Relaxed surfaces of MnCr2Se4 (C2/m)

Miller indices refer to the conventional cell with roughly a = 13.8 Å, b = 3.7 Å, c = 6.4 Å, beta = 117.7°. A slab's termination, or an adsorbate's site, needn't be the most stable one. Unless it was free, the lattice is the bulk crystal's, which may come from another functional.

A (20-1) slab (8 Cr, 4 Mn and 16 Se atoms), relaxed in r2SCAN with the first 12 atoms held:
28
Lattice="3.69 0 0 0 13.7312 0 0 0 23.3388" pbc="T T F"
Se 1.845 4.465 9.935
Se 0 11.331 9.935
Cr 0 2.779 10.209
Cr 1.845 9.644 10.209
Se 1.845 0.98 10.538
Se 0 7.846 10.538
Se 0 2.905 12.801
Se 1.845 9.771 12.801
Cr 1.845 1.078 13.097
Cr 0 7.944 13.097
Se 1.845 6.281 13.366
Se 0 13.147 13.366
Se 0 5.814 7.08
Se 1.845 12.68 7.08
Cr 1.845 4.09 7.538
Cr 0 10.956 7.538
Se 0 2.403 7.639
Se 1.845 9.269 7.639
Mn 0 0.016 8.716
Mn 1.845 6.882 8.716
Mn 1.845 3.883 14.627
Mn 0 10.749 14.627
Se 1.845 1.447 15.655
Se 0 8.313 15.655
Cr 1.845 6.597 15.763
Cr 0 13.463 15.763
Se 0 4.923 16.273
Se 1.845 11.789 16.273

A (010) slab (12 Cr, 6 Mn and 24 Se atoms), relaxed in r2SCAN:
42
Lattice="6.399 0 0 0.0035 12.1472 0 0 0 23.5051" pbc="T T F"
Se 1.705 1.675 6.947
Se 4.678 10.44 6.923
Se 4.137 4.294 7.035
Se 2.269 7.828 7.075
Cr 6.22 3.139 7.451
Cr 0.216 9.037 7.472
Mn 6.39 12.125 7.562
Mn 3.211 6.035 8.601
Cr 2.989 2.946 8.872
Cr 3.445 9.222 8.865
Se 1.015 4.514 9.01
Se 5.384 7.651 9.016
Se 5.204 1.616 9.106
Se 1.237 10.511 9.102
Se 4.201 4.378 10.727
Se 2.049 1.603 10.821
Se 2.223 7.763 10.753
Se 4.347 10.549 10.821
Cr 0.036 3.146 10.874
Cr 6.379 9.037 10.892
Mn 6.395 12.127 11.054
Mn 3.194 6.055 12.451
Cr 3.179 2.965 12.612
Cr 3.237 9.219 12.631
Se 1.146 4.476 12.684
Se 5.25 7.676 12.684
Se 5.422 1.689 12.751
Se 1.002 10.451 12.778
Se 4.435 4.437 14.403
Se 2.006 7.69 14.399
Se 2.184 1.577 14.488
Se 4.216 10.587 14.495
Cr 0.245 3.148 14.639
Cr 6.189 9.019 14.633
Mn 0.013 12.107 14.903
Mn 3.188 6.05 15.942
Cr 3.414 2.963 16.033
Cr 3.022 9.212 16.055
Se 5.467 1.754 16.427
Se 0.939 10.368 16.47
Se 1.478 4.366 16.581
Se 4.906 7.748 16.558

A (100) slab (8 Cr, 4 Mn and 16 Se atoms), relaxed in r2SCAN with the first 10 atoms held:
28
Lattice="7.38 0 0 3.69 6.399 0 0 0 26.4272" pbc="T T F"
Se 3.69 2.143 11.575
Se 7.38 2.143 11.575
Se 5.535 5.311 11.641
Se 9.225 5.311 11.641
Mn 1.845 3.197 13.214
Mn 5.535 3.197 13.214
Se 1.845 1.1 14.847
Se 5.535 1.1 14.847
Se 3.69 4.237 14.891
Se 7.38 4.237 14.891
Mn 7.38 0.048 7.576
Se 1.848 1.049 8.82
Se 5.532 1.049 8.82
Se 3.69 4.292 8.764
Se 7.38 4.289 8.778
Cr 5.578 3.267 10.139
Cr 9.182 3.267 10.139
Cr 7.38 6.3 10.236
Cr 3.69 6.353 10.371
Cr 3.69 0.043 16.162
Cr 7.38 0.09 16.253
Cr 5.577 3.129 16.37
Cr 9.183 3.129 16.37
Se 7.38 2.101 17.718
Se 3.69 2.153 17.749
Se 5.498 5.327 17.654
Se 9.262 5.327 17.654
Mn 7.38 6.35 18.814

A (30-1) slab (12 Cr, 6 Mn and 24 Se atoms, net moment 0.1 μB), relaxed in r2SCAN with the first 14 atoms held:
42
Lattice="3.69 0 0 0 17.6474 0 0 0 25.8758" pbc="T T F"
Se 0 7.275 11.545
Se 0 16.167 11.57
Cr 1.845 0.328 11.836
Cr 1.845 8.936 11.823
Mn 0 4.659 11.859
Se 0 2.013 12.117
Se 0 10.762 12.129
Se 1.845 13.778 13.747
Se 1.845 5.022 13.773
Cr 0 6.831 14.038
Cr 0 15.439 14.026
Mn 1.845 11.162 14.061
Se 1.845 8.516 14.32
Se 1.845 17.264 14.331
Se 0 6.799 7.106
Se 0 11.759 7.104
Se 0 3.439 7.234
Cr 1.845 5.125 7.58
Cr 1.845 13.439 7.6
Mn 0 9.162 7.683
Se 0 15.207 7.679
Se 1.845 0.818 9.322
Se 1.845 9.635 9.416
Cr 0 2.506 9.575
Mn 1.845 15.849 9.557
Cr 0 11.453 9.674
Se 1.845 4.332 9.959
Se 1.845 13.106 10.017
Se 0 2.674 15.865
Se 0 11.449 15.944
Cr 1.845 4.302 16.165
Cr 1.845 13.265 16.279
Mn 0 17.612 16.359
Se 0 6.146 16.482
Se 0 14.972 16.543
Mn 1.845 6.652 18.221
Se 1.845 0.584 18.255
Cr 0 2.322 18.276
Cr 0 10.722 18.301
Se 1.845 4.031 18.74
Se 1.845 9.038 18.685
Se 1.845 12.392 18.658
